Relaxed structures from a DFT study of CF3 adsorbed on hydroxylated α-Al2O3(0001), with 15.3 bridging OH per nm²

They can include metastable forms and reference structures, such as a clean host or a free molecule. Learned potentials proposed many of the starting structures, and made any amorphous part.

The free adsorbate (CF3, net moment 1 μB), relaxed in r2SCAN+rVV10:
4
CF3
C 0.175 -0.215 -0.115
F -1.029 -0.727 0.057
F 0.704 0.159 1.035
F 0.15 0.784 -0.976

A slab (Al49CF3H21O84, net moment 1 μB), relaxed in r2SCAN+rVV10 with the first 35 atoms held:
158
Lattice="12.5758 0 0 -6.2879 10.891 0 0 0 24" pbc="T T F"
Al 0.001 0 5
Al 8.085 1.556 5
Al 3.594 3.112 5
Al -0.897 4.668 5
Al 7.187 6.224 5
Al 2.696 7.78 5
Al -1.796 9.335 5
O 11.002 0.59 5.137
O 1.299 1.069 5.137
O 3.871 1.453 5.137
O 6.511 2.146 5.137
O 9.383 2.625 5.137
O -0.621 3.009 5.137
O 2.019 3.702 5.137
O 4.892 4.181 5.137
O 7.464 4.565 5.137
O -2.472 5.258 5.137
O 0.401 5.737 5.137
O 2.972 6.121 5.137
O 5.612 6.814 5.137
O -4.091 7.293 5.137
O -1.519 7.677 5.137
O 1.121 8.369 5.137
O 3.994 8.848 5.137
O 6.565 9.233 5.137
O -3.37 9.925 5.137
O -0.498 10.404 5.137
O 2.074 10.789 5.137
Al 5.391 1.038 6.002
Al 0.899 2.594 6.002
Al 8.984 4.149 6.002
Al 4.492 5.705 6.002
Al 0.001 7.261 6.002
Al -4.49 8.817 6.002
Al 3.594 10.373 6.002
Al 2.695 0.521 6.281
Al 10.781 2.075 6.281
Al 6.289 3.63 6.28
Al 1.797 5.187 6.282
Al -2.694 6.742 6.28
Al 5.39 8.299 6.281
Al 0.9 9.854 6.281
O 4.274 0.067 7.28
O 6.79 0.558 7.276
O 9.6 0.931 7.279
O -0.217 1.623 7.28
O 2.297 2.117 7.277
O 5.108 2.489 7.278
O 7.87 3.176 7.281
O 10.382 3.672 7.278
O 0.614 4.048 7.278
O 3.378 4.733 7.28
O 5.891 5.226 7.276
O 8.699 5.601 7.28
O -1.116 6.292 7.283
O 1.398 6.783 7.279
O 4.208 7.156 7.279
O 6.971 7.844 7.28
O -3.093 8.339 7.281
O -0.286 8.711 7.28
O 2.48 9.399 7.28
O 4.995 9.893 7.279
O -4.775 10.267 7.28
Al 7.185 6.222 8.146
Al -1.797 9.338 8.147
Al 0.002 0.003 8.155
Al 8.089 1.551 8.15
Al 3.594 3.11 8.155
Al -0.896 4.667 8.153
Al 2.696 7.777 8.151
Al 5.388 1.042 8.609
Al 0.898 2.598 8.613
Al 8.982 4.145 8.61
Al 4.485 5.702 8.611
Al -0.005 7.264 8.613
Al -4.492 8.82 8.609
Al 3.598 10.371 8.613
O 8.366 0.117 9.462
O 11.194 0.466 9.47
O 1.113 0.962 9.458
O 3.872 1.685 9.457
O 6.701 2.027 9.466
O 9.204 2.516 9.465
O -0.623 3.24 9.461
O 2.204 3.599 9.464
O 4.709 4.075 9.467
O 7.459 4.779 9.461
O -2.293 5.149 9.467
O 0.207 5.638 9.47
O 2.969 6.346 9.463
O 5.794 6.694 9.467
O 8.291 7.188 9.471
O -1.53 7.907 9.473
O 1.304 8.259 9.468
O 3.811 8.742 9.469
O 6.57 9.441 9.471
O -3.191 9.821 9.474
O -0.677 10.299 9.457
Al 2.699 0.552 10.397
Al 10.793 2.069 10.382
Al 6.29 3.609 10.388
Al 1.794 5.189 10.391
Al -2.704 6.745 10.374
Al 5.393 8.29 10.388
Al 0.906 9.852 10.387
Al 0.01 0 10.731
Al 8.077 1.568 10.722
Al 3.577 3.144 10.733
Al -0.928 4.699 10.729
Al 7.147 6.203 10.713
Al 2.676 7.799 10.723
Al -1.806 9.379 10.708
O 4.085 0.003 11.606
O 6.948 0.439 11.607
H 4.827 0.63 11.644
O 9.621 1.094 11.567
O -0.401 1.552 11.591
O 2.426 2.037 11.574
H 0.365 2.152 11.611
O 5.117 2.642 11.561
O 7.671 3.087 11.626
O -2.047 3.558 11.61
H 8.43 3.694 11.643
O 0.612 4.229 11.569
O 3.17 4.665 11.629
O 6.032 5.083 11.608
O 8.706 5.78 11.556
O -1.347 6.237 11.623
O 1.543 6.675 11.606
O 4.217 7.323 11.57
O 6.75 7.711 11.647
O -2.999 8.286 11.619
O -0.287 8.879 11.571
O 2.275 9.319 11.628
O 5.177 9.764 11.626
O -4.742 10.564 11.641
H 3.917 5.287 11.654
H -0.59 6.847 11.65
H 7.587 8.19 11.656
H 3.022 9.941 11.654
H -4.311 9.743 11.894
H 7.334 0.16 12.441
H 2.635 1.688 12.443
H -1.671 3.275 12.447
H 6.412 4.806 12.445
H 1.92 6.392 12.443
H 5.589 9.474 12.444
H 9.785 1.339 12.478
H 5.283 2.865 12.476
H 0.799 4.436 12.483
H 8.896 5.95 12.477
H 4.374 7.591 12.476
H -2.618 7.994 12.452
H -0.125 9.153 12.473
C -0.251 0.721 14.112
F 11.163 1.326 14.359
F 0.752 1.543 14.36
F 6.14 10.513 14.852

A slab (Al49CF3H21O84, net moment 1 μB), relaxed in r2SCAN+rVV10 with the first 35 atoms held:
158
Lattice="12.5758 0 0 -6.2879 10.891 0 0 0 24" pbc="T T F"
Al 0.001 0 5
Al 8.085 1.556 5
Al 3.594 3.112 5
Al -0.897 4.668 5
Al 7.187 6.224 5
Al 2.696 7.78 5
Al -1.796 9.335 5
O 11.002 0.59 5.137
O 1.299 1.069 5.137
O 3.871 1.453 5.137
O 6.511 2.146 5.137
O 9.383 2.625 5.137
O -0.621 3.009 5.137
O 2.019 3.702 5.137
O 4.892 4.181 5.137
O 7.464 4.565 5.137
O -2.472 5.258 5.137
O 0.401 5.737 5.137
O 2.972 6.121 5.137
O 5.612 6.814 5.137
O -4.091 7.293 5.137
O -1.519 7.677 5.137
O 1.121 8.369 5.137
O 3.994 8.848 5.137
O 6.565 9.233 5.137
O -3.37 9.925 5.137
O -0.498 10.404 5.137
O 2.074 10.789 5.137
Al 5.391 1.038 6.002
Al 0.899 2.594 6.002
Al 8.984 4.149 6.002
Al 4.492 5.705 6.002
Al 0.001 7.261 6.002
Al -4.49 8.817 6.002
Al 3.594 10.373 6.002
Al 2.695 0.519 6.28
Al 10.78 2.075 6.281
Al 6.289 3.631 6.281
Al 1.797 5.187 6.281
Al -2.694 6.742 6.281
Al 5.39 8.299 6.281
Al 0.899 9.854 6.28
O 4.275 0.066 7.281
O 6.789 0.559 7.278
O 9.598 0.933 7.279
O -0.216 1.622 7.28
O 2.297 2.115 7.278
O 5.106 2.489 7.279
O 7.868 3.177 7.281
O 10.382 3.671 7.278
O 0.615 4.045 7.279
O 3.377 4.733 7.28
O 5.891 5.227 7.278
O 8.699 5.601 7.279
O -1.114 6.289 7.28
O 1.399 6.782 7.278
O 4.208 7.156 7.279
O 6.97 7.845 7.281
O -3.092 8.338 7.278
O -0.283 8.712 7.278
O 2.479 9.401 7.28
O 4.992 9.894 7.278
O -4.775 10.268 7.279
Al -1.795 9.334 8.148
Al 0.001 -0.001 8.151
Al 8.086 1.554 8.152
Al 3.594 3.111 8.151
Al -0.897 4.667 8.151
Al 7.188 6.222 8.152
Al 2.696 7.778 8.151
Al 5.387 1.038 8.611
Al 0.895 2.595 8.611
Al 8.98 4.15 8.612
Al 4.489 5.706 8.612
Al -0.002 7.261 8.611
Al -4.494 8.818 8.612
Al 3.591 10.373 8.612
O 8.36 0.121 9.464
O 11.185 0.478 9.468
O 1.111 0.964 9.464
O 3.868 1.677 9.464
O 6.693 2.033 9.47
O 9.196 2.52 9.467
O -0.623 3.233 9.463
O 2.203 3.591 9.466
O 4.706 4.076 9.467
O 7.462 4.789 9.464
O -2.289 5.146 9.468
O 0.214 5.632 9.466
O 2.971 6.344 9.464
O 5.796 6.701 9.468
O 8.299 7.188 9.467
O -1.522 7.899 9.461
O 1.306 8.257 9.466
O 3.808 8.744 9.466
O 6.564 9.456 9.464
O -3.187 9.814 9.468
O -0.683 10.299 9.465
Al 2.692 0.519 10.384
Al 10.78 2.073 10.387
Al 6.29 3.629 10.388
Al 1.797 5.185 10.387
Al -2.694 6.741 10.389
Al 5.392 8.297 10.388
Al 0.901 9.852 10.386
Al 12.554 0.02 10.723
Al 8.063 1.576 10.724
Al 3.571 3.133 10.723
Al -0.921 4.688 10.722
Al 7.164 6.244 10.723
Al 2.674 7.799 10.722
Al -1.815 9.351 10.716
O 6.939 0.442 11.615
H 4.83 0.615 11.616
O 9.604 1.099 11.568
O -0.423 1.542 11.627
O 2.438 2.003 11.598
H 0.33 2.158 11.646
O 5.111 2.653 11.571
O 7.661 3.097 11.629
O -2.046 3.555 11.609
O 0.62 4.213 11.569
O 3.17 4.653 11.629
O 6.039 5.11 11.611
O 8.706 5.77 11.57
O -1.322 6.21 11.627
O 1.548 6.667 11.61
H -0.569 6.824 11.648
O 4.215 7.322 11.568
O 6.764 7.766 11.629
O -2.94 8.228 11.612
O -0.274 8.877 11.56
O 2.273 9.321 11.628
O 5.142 9.779 11.611
H 3.027 9.935 11.65
O -4.766 10.439 11.57
O -2.207 10.884 11.613
H 8.414 3.711 11.652
H 3.922 5.268 11.651
H 7.517 8.38 11.652
H 7.343 0.148 12.435
H -1.654 3.272 12.438
H 6.434 4.827 12.439
H 1.942 6.383 12.438
H -2.548 7.948 12.443
H 5.535 9.495 12.439
H 9.773 1.354 12.475
H 2.779 1.741 12.455
H 5.28 2.917 12.475
H 0.784 4.473 12.474
H 8.873 6.028 12.475
H 4.383 7.578 12.474
H -0.104 9.1 12.474
H -4.608 10.695 12.479
C 4.377 0.105 14.278
F -1.631 9.702 14.326
F 3.067 0.303 14.389
F 5.018 0.751 15.242

A slab (Al49CF3H21O84, net moment 1 μB), relaxed in r2SCAN+rVV10 with the first 35 atoms held:
158
Lattice="12.5758 0 0 -6.2879 10.891 0 0 0 24" pbc="T T F"
Al 0.001 0 5
Al 8.085 1.556 5
Al 3.594 3.112 5
Al -0.897 4.668 5
Al 7.187 6.224 5
Al 2.696 7.78 5
Al -1.796 9.335 5
O 11.002 0.59 5.137
O 1.299 1.069 5.137
O 3.871 1.453 5.137
O 6.511 2.146 5.137
O 9.383 2.625 5.137
O -0.621 3.009 5.137
O 2.019 3.702 5.137
O 4.892 4.181 5.137
O 7.464 4.565 5.137
O -2.472 5.258 5.137
O 0.401 5.737 5.137
O 2.972 6.121 5.137
O 5.612 6.814 5.137
O -4.091 7.293 5.137
O -1.519 7.677 5.137
O 1.121 8.369 5.137
O 3.994 8.848 5.137
O 6.565 9.233 5.137
O -3.37 9.925 5.137
O -0.498 10.404 5.137
O 2.074 10.789 5.137
Al 5.391 1.038 6.002
Al 0.899 2.594 6.002
Al 8.984 4.149 6.002
Al 4.492 5.705 6.002
Al 0.001 7.261 6.002
Al -4.49 8.817 6.002
Al 3.594 10.373 6.002
Al 2.694 0.519 6.282
Al 10.782 2.076 6.278
Al 6.288 3.635 6.28
Al 1.798 5.188 6.279
Al -2.695 6.742 6.282
Al 5.391 8.297 6.282
Al 0.9 9.851 6.278
O 4.277 0.062 7.294
O 6.783 0.555 7.286
O 9.591 0.929 7.277
O -0.218 1.621 7.271
O 2.304 2.111 7.279
O 5.103 2.483 7.289
O 7.865 3.178 7.276
O 10.383 3.673 7.271
O 0.617 4.043 7.275
O 3.38 4.733 7.279
O 5.891 5.226 7.278
O 8.7 5.603 7.274
O -1.112 6.29 7.28
O 1.4 6.78 7.272
O 4.21 7.155 7.277
O 6.973 7.847 7.279
O -3.092 8.347 7.291
O -0.282 8.719 7.285
O 2.476 9.402 7.286
O 4.989 9.893 7.274
O -4.768 10.268 7.288
Al 12.569 -0.001 8.146
Al 8.083 1.56 8.131
Al 3.589 3.118 8.152
Al -0.894 4.663 8.154
Al 7.187 6.228 8.155
Al 2.702 7.767 8.154
Al -1.792 9.33 8.155
Al 5.383 1.042 8.614
Al 0.896 2.603 8.605
Al 8.99 4.163 8.604
Al 4.494 5.704 8.621
Al -0.001 7.24 8.607
Al -4.496 8.82 8.627
Al 3.589 10.367 8.614
O 1.092 0.966 9.44
O 9.218 2.519 9.435
O 7.469 4.797 9.448
O 1.31 8.24 9.442
O 8.337 0.132 9.48
O 11.175 0.48 9.455
O 3.874 1.641 9.503
O 6.698 2.036 9.479
O -0.618 3.231 9.455
O 2.221 3.58 9.457
O 4.719 4.056 9.466
O -2.278 5.146 9.454
O 0.226 5.62 9.462
O 2.974 6.338 9.467
O 5.799 6.702 9.465
O 8.306 7.19 9.465
O -1.52 7.903 9.457
O 3.801 8.739 9.466
O 6.554 9.457 9.459
O -3.169 9.838 9.526
O -0.694 10.319 9.517
Al 0.91 9.804 10.317
Al 2.618 0.536 10.363
Al 10.803 2.076 10.399
Al 6.316 3.66 10.382
Al 1.815 5.173 10.409
Al -2.691 6.72 10.4
Al 5.386 8.292 10.414
Al 12.525 0.006 10.719
Al 8.141 1.637 10.675
Al 3.605 3.109 10.726
Al -0.904 4.675 10.728
Al 7.171 6.255 10.734
Al 2.678 7.803 10.74
Al -1.804 9.302 10.739
O -0.233 8.938 11.532
O -4.786 10.447 11.546
O 9.597 1.097 11.563
O -0.423 1.535 11.604
O 2.472 1.975 11.563
H 0.302 2.179 11.647
O 5.172 2.61 11.592
O 7.688 3.122 11.582
O -2.053 3.554 11.574
O 0.638 4.2 11.566
O 3.193 4.622 11.619
O 6.03 5.112 11.586
O 8.708 5.756 11.559
O -1.311 6.196 11.61
O 1.541 6.673 11.601
O 4.206 7.335 11.578
O 6.756 7.767 11.62
O -2.94 8.193 11.596
O 2.231 9.375 11.578
O 5.107 9.785 11.584
H 2.996 9.974 11.642
O 6.858 0.623 11.682
H 6.036 1.23 11.698
H 8.418 3.759 11.662
H 3.93 5.253 11.68
H -0.537 6.779 11.653
H 7.497 8.391 11.681
O -2.174 10.768 11.877
H 0.04 8.857 12.447
H 9.752 1.3 12.492
H 2.513 1.858 12.513
H 5.255 2.95 12.492
H -1.813 3.34 12.483
H 0.778 4.408 12.493
H 6.327 4.901 12.479
H 8.877 5.918 12.49
H 1.836 6.444 12.49
H 4.382 7.497 12.508
H -2.653 7.933 12.476
H 5.349 9.575 12.492
H -4.701 10.681 12.472
H 7.103 0.409 12.6
C -2.155 10.773 13.167
F 2.938 0.269 13.745
F 5.042 0.752 13.7
F -1.868 9.575 13.74

A slab (Al49CF3H21O84, net moment 1 μB), relaxed in r2SCAN+rVV10 with the first 35 atoms held:
158
Lattice="12.5758 0 0 -6.2879 10.891 0 0 0 24" pbc="T T F"
Al 0.001 0 5
Al 8.085 1.556 5
Al 3.594 3.112 5
Al -0.897 4.668 5
Al 7.187 6.224 5
Al 2.696 7.78 5
Al -1.796 9.335 5
O 11.002 0.59 5.137
O 1.299 1.069 5.137
O 3.871 1.453 5.137
O 6.511 2.146 5.137
O 9.383 2.625 5.137
O -0.621 3.009 5.137
O 2.019 3.702 5.137
O 4.892 4.181 5.137
O 7.464 4.565 5.137
O -2.472 5.258 5.137
O 0.401 5.737 5.137
O 2.972 6.121 5.137
O 5.612 6.814 5.137
O -4.091 7.293 5.137
O -1.519 7.677 5.137
O 1.121 8.369 5.137
O 3.994 8.848 5.137
O 6.565 9.233 5.137
O -3.37 9.925 5.137
O -0.498 10.404 5.137
O 2.074 10.789 5.137
Al 5.391 1.038 6.002
Al 0.899 2.594 6.002
Al 8.984 4.149 6.002
Al 4.492 5.705 6.002
Al 0.001 7.261 6.002
Al -4.49 8.817 6.002
Al 3.594 10.373 6.002
Al 2.696 0.519 6.282
Al 10.781 2.077 6.282
Al 6.288 3.63 6.28
Al 1.797 5.186 6.282
Al -2.693 6.742 6.283
Al 5.391 8.299 6.278
Al 0.898 9.855 6.279
O 4.276 0.062 7.28
O 6.789 0.559 7.278
O 9.594 0.937 7.281
O -0.217 1.624 7.283
O 2.296 2.114 7.28
O 5.105 2.486 7.277
O 7.868 3.179 7.282
O 10.383 3.671 7.282
O 0.616 4.046 7.282
O 3.377 4.729 7.28
O 5.891 5.224 7.276
O 8.701 5.6 7.281
O -1.111 6.288 7.284
O 1.402 6.782 7.28
O 4.206 7.155 7.272
O 6.969 7.844 7.281
O -3.092 8.335 7.278
O -0.279 8.71 7.282
O 2.476 9.406 7.272
O 4.994 9.901 7.273
O -4.773 10.267 7.278
Al 7.19 6.219 8.148
Al 2.696 7.784 8.135
Al 0.005 0.004 8.153
Al 8.078 1.561 8.155
Al 3.593 3.105 8.153
Al -0.895 4.668 8.158
Al -1.794 9.329 8.153
Al 5.384 1.035 8.612
Al 0.897 2.595 8.62
Al 8.982 4.151 8.618
Al 4.491 5.69 8.603
Al 0.007 7.261 8.623
Al -4.489 8.815 8.61
Al 3.589 10.397 8.596
O 3.811 8.754 9.421
O 8.359 0.116 9.469
O 11.183 0.48 9.47
O 1.107 0.959 9.471
O 3.863 1.666 9.464
O 6.695 2.032 9.464
O 9.196 2.519 9.472
O -0.619 3.237 9.473
O 2.202 3.589 9.475
O 4.704 4.062 9.46
O 7.456 4.788 9.467
O -2.287 5.148 9.474
O 0.227 5.638 9.482
O 2.987 6.333 9.463
O 5.783 6.697 9.457
O 8.289 7.187 9.47
O -1.519 7.896 9.466
O 1.33 8.255 9.478
O 6.563 9.458 9.454
O -3.186 9.806 9.467
O -0.684 10.292 9.462
Al 5.391 8.308 10.329
Al 2.688 0.501 10.393
Al 10.783 2.08 10.399
Al 6.282 3.622 10.39
Al 1.814 5.187 10.417
Al -2.7 6.74 10.399
Al 0.893 9.848 10.371
Al 12.539 0.008 10.736
Al 8.064 1.577 10.732
Al 3.565 3.11 10.723
Al -0.911 4.695 10.734
Al 7.15 6.242 10.72
Al 2.771 7.771 10.698
Al -1.811 9.346 10.728
O 6.94 0.431 11.584
H 4.805 0.603 11.64
O 9.606 1.101 11.572
O -0.429 1.53 11.636
O 2.431 1.983 11.605
O 5.109 2.64 11.566
O 7.646 3.099 11.629
O -2.041 3.561 11.611
O 0.631 4.24 11.589
O 3.186 4.632 11.633
O 5.987 5.125 11.583
O 8.685 5.773 11.576
O -1.325 6.213 11.633
O 1.643 6.695 11.631
O 6.678 7.742 11.613
O -2.944 8.222 11.611
O -0.256 8.88 11.566
O 2.364 9.33 11.612
O 5.088 9.746 11.57
H 3.123 9.952 11.597
O -4.787 10.409 11.568
O -2.225 10.867 11.623
H 0.337 2.129 11.67
H 8.392 3.72 11.665
H 3.976 5.197 11.677
H -0.589 6.846 11.661
H 7.396 8.394 11.689
H 5.328 9.407 12.437
H 7.127 0.255 12.509
H 9.769 1.317 12.489
H 2.794 1.717 12.453
H 5.278 2.877 12.478
H -1.679 3.289 12.457
H 0.79 4.491 12.5
H 6.296 4.903 12.464
H 8.851 6.011 12.487
H 1.973 6.463 12.503
H -2.581 7.951 12.457
H -0.125 9.071 12.499
H -4.617 10.633 12.483
H 1.903 9.312 12.891
O 1.422 9.409 13.856
F 2.068 7.398 14.588
C 2.087 8.755 14.775
F 3.405 9.088 14.814
F 1.583 8.977 15.995

A slab (Al49CF3H21O84, net moment 1 μB), relaxed in r2SCAN+rVV10 with the first 35 atoms held:
158
Lattice="12.5758 0 0 -6.2879 10.891 0 0 0 24" pbc="T T F"
Al 0 0 5
Al 8.09 1.56 5
Al 3.59 3.11 5
Al -0.9 4.67 5
Al 7.19 6.22 5
Al 2.7 7.78 5
Al -1.8 9.34 5
O 11 0.59 5.14
O 1.3 1.07 5.14
O 3.87 1.45 5.14
O 6.51 2.15 5.14
O 9.38 2.62 5.14
O -0.62 3.01 5.14
O 2.02 3.7 5.14
O 4.89 4.18 5.14
O 7.46 4.57 5.14
O -2.47 5.26 5.14
O 0.4 5.74 5.14
O 2.97 6.12 5.14
O 5.61 6.81 5.14
O -4.09 7.29 5.14
O -1.52 7.68 5.14
O 1.12 8.37 5.14
O 3.99 8.85 5.14
O 6.56 9.23 5.14
O -3.37 9.93 5.14
O -0.5 10.4 5.14
O 2.07 10.79 5.14
Al 5.39 1.04 6
Al 0.9 2.59 6
Al 8.98 4.15 6
Al 4.49 5.7 6
Al 0 7.26 6
Al -4.49 8.82 6
Al 3.59 10.37 6
Al 2.696 0.52 6.288
Al 10.78 2.074 6.285
Al 6.286 3.631 6.286
Al 1.795 5.187 6.285
Al -2.694 6.744 6.285
Al 5.389 8.296 6.285
Al 0.896 9.853 6.284
O 4.274 0.066 7.283
O 6.786 0.559 7.279
O 9.596 0.932 7.28
O -0.216 1.62 7.281
O 2.297 2.115 7.28
O 5.104 2.489 7.281
O 7.867 3.177 7.281
O 10.38 3.67 7.278
O 0.614 4.044 7.28
O 3.375 4.732 7.282
O 5.888 5.226 7.28
O 8.698 5.6 7.279
O -1.116 6.288 7.282
O 1.397 6.782 7.281
O 4.206 7.155 7.28
O 6.969 7.845 7.281
O -3.094 8.34 7.279
O -0.284 8.711 7.282
O 2.477 9.4 7.282
O 4.99 9.893 7.279
O -4.776 10.268 7.279
Al 8.084 1.554 8.152
Al 3.593 3.11 8.154
Al -0.898 4.666 8.152
Al 7.186 6.222 8.151
Al 2.694 7.777 8.152
Al -1.796 9.334 8.153
Al 6.287 10.889 8.152
Al 5.386 1.038 8.612
Al 0.895 2.594 8.612
Al 8.979 4.15 8.611
Al 4.487 5.706 8.612
Al -0.003 7.262 8.612
Al -4.495 8.817 8.611
Al 3.589 10.373 8.611
O 8.358 0.121 9.465
O 11.184 0.478 9.467
O 1.111 0.964 9.467
O 3.867 1.676 9.466
O 6.692 2.034 9.469
O 9.195 2.52 9.466
O -0.624 3.232 9.464
O 2.201 3.589 9.47
O 4.704 4.076 9.468
O 7.46 4.788 9.463
O -2.289 5.145 9.467
O 0.213 5.632 9.467
O 2.969 6.344 9.465
O 5.795 6.701 9.469
O 8.298 7.187 9.465
O -1.523 7.899 9.465
O 1.303 8.257 9.47
O 3.805 8.743 9.467
O 6.562 9.455 9.463
O -3.188 9.813 9.469
O -0.686 10.299 9.468
Al 2.694 0.517 10.389
Al 10.779 2.073 10.387
Al 6.287 3.629 10.388
Al 1.796 5.185 10.388
Al -2.695 6.74 10.387
Al 5.389 8.297 10.388
Al 0.898 9.852 10.388
Al 12.552 0.02 10.723
Al 8.06 1.576 10.723
Al 3.569 3.131 10.725
Al -0.921 4.688 10.723
Al 7.165 6.242 10.72
Al 2.672 7.799 10.724
Al -1.82 9.354 10.724
O 6.937 0.443 11.612
O 9.602 1.1 11.569
O -0.425 1.541 11.63
O 2.445 1.998 11.611
O 5.111 2.656 11.57
O 7.66 3.098 11.629
O -2.046 3.555 11.611
H 8.413 3.713 11.648
O 0.62 4.211 11.569
O 3.169 4.653 11.631
O 6.04 5.113 11.613
O 8.706 5.764 11.564
O -1.323 6.209 11.629
O 1.548 6.666 11.612
O 4.214 7.323 11.569
O 6.768 7.767 11.624
O -2.948 8.222 11.609
H 7.52 8.385 11.63
O -0.279 8.877 11.569
O 2.271 9.321 11.63
O 5.137 9.779 11.606
H 3.025 9.935 11.649
O -4.771 10.433 11.567
O -2.221 10.875 11.631
H 4.82 0.599 11.652
H 0.329 2.155 11.651
H 3.922 5.268 11.651
H -0.571 6.825 11.651
H 7.335 0.156 12.437
H 2.838 1.711 12.438
H -1.647 3.268 12.436
H 6.438 4.825 12.438
H 1.946 6.379 12.437
H -2.564 7.937 12.442
H 5.519 9.511 12.444
H 9.769 1.361 12.473
H 5.279 2.916 12.475
H 0.786 4.471 12.474
H 8.875 6.014 12.471
H 4.378 7.576 12.477
H -0.111 9.136 12.475
H -4.605 10.678 12.476
F 8.01 7.202 14.326
F 6.74 8.979 14.336
F 5.837 6.991 14.361
C 6.867 7.724 14.73
